Relaxed surfaces of Fe4MoRe7 (R3m)

Miller indices refer to the conventional cell with roughly a = 5.5 Å, c = 19.2 Å. A slab's termination, or an adsorbate's site, needn't be the most stable one. Unless it was free, the lattice is the bulk crystal's, which may come from another functional.

A (0001) slab (16 Fe, 4 Mo and 28 Re atoms), relaxed in r2SCAN with the first 16 atoms held:
48
Lattice="5.4611 0 0 0.0341 9.6049 0 0 0 25.3431" pbc="T T F"
Re 2.71 0.007 11.614
Re 1.384 2.394 11.612
Re 4.112 2.392 11.606
Mo 2.73 4.79 11.643
Re 5.458 4.81 11.614
Re 1.398 7.195 11.606
Re 4.132 7.196 11.612
Mo 5.478 9.592 11.643
Fe 4.051 0.845 13.748
Fe 0.021 3.239 13.7
Fe 2.753 3.225 13.747
Fe 1.337 5.648 13.748
Fe 0.039 8.028 13.747
Fe 2.769 8.042 13.7
Fe 1.35 0.854 13.752
Fe 4.098 5.656 13.752
Fe 0.035 0.009 7.374
Fe 2.755 0.002 7.395
Fe 1.326 2.426 7.389
Fe 4.072 2.413 7.387
Fe 0.042 4.804 7.395
Fe 2.783 4.811 7.374
Fe 1.359 7.216 7.387
Fe 4.074 7.228 7.389
Re 1.371 0.869 9.366
Re 4.105 0.854 9.38
Re 2.714 3.258 9.36
Re 1.392 5.656 9.38
Re 4.119 5.672 9.366
Re 5.461 8.061 9.36
Re 5.435 3.263 9.462
Re 2.722 8.065 9.462
Re 2.7 1.685 15.877
Re 5.43 1.686 15.856
Re 1.372 4.084 15.85
Re 4.115 4.08 15.858
Re 2.717 6.489 15.856
Re 5.448 6.488 15.877
Re 1.402 8.883 15.858
Re 4.119 8.886 15.85
Re 1.337 0.87 17.947
Re 4.078 0.871 17.946
Re 2.725 3.281 17.948
Re 1.364 5.673 17.946
Re 4.085 5.672 17.947
Re 5.472 8.083 17.948
Mo 5.457 3.273 18.049
Mo 2.743 8.076 18.049

A (0001) slab (16 Fe, 4 Mo and 28 Re atoms), relaxed in r2SCAN with the first 16 atoms held:
48
Lattice="5.4611 0 0 0.0341 9.6049 0 0 0 25.3464" pbc="T T F"
Fe 2.718 0.1 11.642
Fe 5.448 0.114 11.595
Fe 1.302 2.523 11.643
Fe 4.063 2.532 11.646
Fe 2.734 4.917 11.595
Fe 5.466 4.903 11.642
Fe 1.349 7.334 11.646
Fe 4.05 7.326 11.643
Re 1.34 0.961 13.7
Re 4.075 0.955 13.711
Re 2.684 3.357 13.707
Re 1.361 5.758 13.711
Re 4.088 5.764 13.7
Re 5.432 8.16 13.707
Re 5.414 3.361 13.796
Re 2.701 8.163 13.796
Re 2.708 0.08 7.371
Re 5.439 0.084 7.425
Re 1.34 2.488 7.372
Re 4.078 2.487 7.37
Re 2.725 4.886 7.425
Re 5.455 4.882 7.371
Re 1.365 7.289 7.37
Re 4.088 7.291 7.372
Mo 2.695 1.673 9.487
Re 5.425 1.679 9.486
Re 1.364 4.074 9.481
Re 4.104 4.071 9.481
Re 2.711 6.482 9.486
Mo 5.442 6.475 9.487
Re 1.39 8.874 9.481
Re 4.111 8.876 9.481
Re 2.677 0.108 15.944
Re 4.079 2.488 15.944
Re 5.424 4.91 15.944
Re 1.365 7.291 15.944
Mo 5.412 0.083 15.984
Re 1.349 2.487 15.956
Mo 2.698 4.885 15.984
Re 4.097 7.289 15.956
Fe 5.457 3.353 17.932
Fe 2.744 8.156 17.932
Fe 4.013 0.94 17.981
Fe 1.299 0.967 17.99
Fe 2.736 3.322 17.982
Fe 1.3 5.743 17.981
Fe 4.047 5.769 17.99
Fe 5.484 8.125 17.982

A (10-11) slab (24 Fe, 6 Mo and 42 Re atoms), relaxed in r2SCAN with the first 24 atoms held:
72
Lattice="7.1826 0 0 2.85 10.1824 0 0 0 27.3366" pbc="T T F"
Fe 3.957 0.268 11.887
Fe 2.856 2.819 11.925
Fe 1.791 5.359 11.887
Fe 7.873 7.91 11.925
Re 0.57 1.898 12.949
Re 6.683 4.45 12.92
Re 5.586 6.989 12.949
Re 4.517 9.541 12.92
Re 4.083 4.823 13.149
Re 9.099 9.914 13.149
Re 5.088 2.23 13.159
Re 2.922 7.322 13.159
Fe 2.82 1.317 14.205
Fe 1.783 3.907 14.164
Fe 7.837 6.408 14.205
Fe 6.8 8.998 14.164
Mo 6.7 3 15.237
Mo 4.534 8.091 15.237
Re 0.575 0.424 15.251
Re 5.592 5.515 15.251
Re 5.082 0.75 15.449
Re 4.002 3.319 15.428
Re 2.915 5.841 15.449
Re 9.019 8.41 15.428
Fe 4.992 0.716 7.516
Fe 3.879 3.196 7.499
Fe 2.826 5.807 7.516
Fe 8.896 8.287 7.499
Re 1.666 2.329 8.397
Re 7.781 4.904 8.403
Re 6.682 7.42 8.397
Re 5.615 9.995 8.403
Re 0.099 0.102 8.537
Re 5.115 5.193 8.537
Re 6.232 2.677 8.553
Re 4.066 7.769 8.553
Fe 3.916 1.763 9.646
Fe 8.933 6.854 9.646
Fe 2.816 4.267 9.663
Fe 7.832 9.359 9.663
Mo 1.634 0.836 10.634
Re 7.75 3.38 10.62
Mo 6.651 5.927 10.634
Re 5.583 8.471 10.62
Re 6.196 1.196 10.814
Re 5.096 3.727 10.842
Re 4.03 6.287 10.814
Re 2.929 8.818 10.842
Fe 1.794 2.423 16.49
Fe 7.879 4.946 16.529
Fe 6.81 7.514 16.49
Fe 5.713 10.037 16.529
Re 6.698 1.492 17.536
Re 4.532 6.583 17.536
Re 5.606 4.017 17.569
Re 3.44 9.108 17.569
Re 4.084 1.871 17.727
Re 9.1 6.962 17.727
Re 2.987 4.406 17.831
Re 8.003 9.497 17.831
Fe 1.825 0.961 18.758
Fe 7.827 3.426 18.849
Fe 6.841 6.052 18.758
Fe 5.661 8.517 18.849
Mo 6.813 0.036 19.798
Re 5.432 2.422 19.775
Mo 4.647 5.127 19.798
Re 3.265 7.513 19.775
Re 4.012 0.34 19.937
Re 1.846 5.432 19.937
Re 2.96 2.933 19.964
Re 7.977 8.024 19.964

A (01-12) slab (16 Fe, 4 Mo and 28 Re atoms, net moment 0.1 μB), relaxed in r2SCAN with the first 24 atoms held:
48
Lattice="5.4611 0 0 -0.0003 7.1826 0 0 0 29.9855" pbc="T T F"
Re 2.676 6.684 11.576
Mo 5.409 6.7 11.607
Fe 1.316 1.791 11.785
Fe 4.017 1.784 11.791
Re 5.398 4.003 11.978
Re 2.667 4.083 12.014
Re 1.33 5.586 13.73
Re 4.063 5.592 13.732
Fe 2.701 0.654 13.919
Fe 5.432 0.69 13.953
Re 1.328 2.922 14.123
Re 4.054 2.916 14.113
Mo 2.662 4.534 15.893
Re 5.389 4.517 15.862
Fe 1.269 6.8 16.077
Fe 4.029 6.807 16.071
Re 2.651 1.836 16.264
Re 5.381 1.917 16.301
Re 1.316 3.426 18.018
Re 4.043 3.42 18.016
Fe 2.684 5.706 18.239
Fe 5.414 5.671 18.205
Re 1.307 0.749 18.399
Re 4.041 0.756 18.409
Mo 2.607 1.5 7.313
Re 5.341 1.721 7.44
Fe 1.308 3.923 7.568
Fe 4.086 3.948 7.566
Re 0.007 6.344 7.706
Re 2.715 6.158 7.784
Re 4.067 0.563 9.442
Re 1.353 0.573 9.457
Fe 2.725 2.824 9.623
Fe 5.454 2.81 9.673
Re 1.344 5.093 9.825
Re 4.089 5.086 9.836
Re 2.627 2.343 20.164
Mo 5.363 2.362 20.196
Fe 1.265 4.655 20.343
Fe 3.971 4.646 20.362
Re 2.627 6.92 20.548
Re 5.356 6.868 20.525
Re 1.185 1.172 22.29
Re 3.925 1.197 22.298
Fe 2.643 3.502 22.429
Fe 5.386 3.545 22.5
Re 1.463 5.791 22.576
Re 4.171 5.834 22.585

A (11-20) slab (16 Fe, 4 Mo and 28 Re atoms, net moment 0.2 μB), relaxed in r2SCAN with the first 24 atoms held:
48
Lattice="7.1826 0 0 2.8497 8.5722 0 0 0 24.1957" pbc="T T F"
Fe 3.95 6.425 10.021
Re 2.232 0.175 10.067
Fe 6.124 2.133 10.05
Re 2.737 4.078 10.072
Re 7.255 4.471 10.072
Re 7.758 8.366 10.075
Fe 0.007 0.009 11.445
Re 3.834 1.919 11.409
Re 1.233 2.357 11.403
Fe 4.987 4.261 11.444
Mo 8.867 6.236 11.412
Re 6.169 6.607 11.403
Re 2.239 0.174 12.802
Fe 6.117 2.128 12.751
Re 2.742 4.069 12.806
Re 7.248 4.45 12.798
Fe 3.957 6.408 12.781
Re 7.753 8.353 12.803
Mo 3.851 1.939 14.143
Re 1.153 2.31 14.133
Re 8.85 6.194 14.14
Re 6.25 6.632 14.133
Fe 5.023 4.285 14.175
Fe 10.003 8.537 14.174
Fe 6.117 2.127 7.394
Fe 3.929 6.449 7.415
Re 2.284 0.169 7.511
Re 2.727 4.122 7.516
Re 7.297 4.45 7.506
Re 7.748 8.385 7.486
Mo 3.866 1.863 8.604
Re 1.145 2.395 8.594
Re 8.855 6.165 8.593
Re 6.206 6.692 8.611
Fe 5.018 4.304 8.692
Fe 10.008 8.565 8.716
Fe 6.112 2.118 15.528
Fe 3.922 6.404 15.483
Re 2.234 0.216 15.595
Re 2.767 4.004 15.595
Re 7.264 4.526 15.591
Re 7.797 8.259 15.631
Re 3.812 1.902 16.689
Re 1.22 2.309 16.686
Re 6.166 6.559 16.688
Fe 5.001 4.253 16.778
Mo 8.812 6.182 16.768
Fe 2.863 8.566 16.773
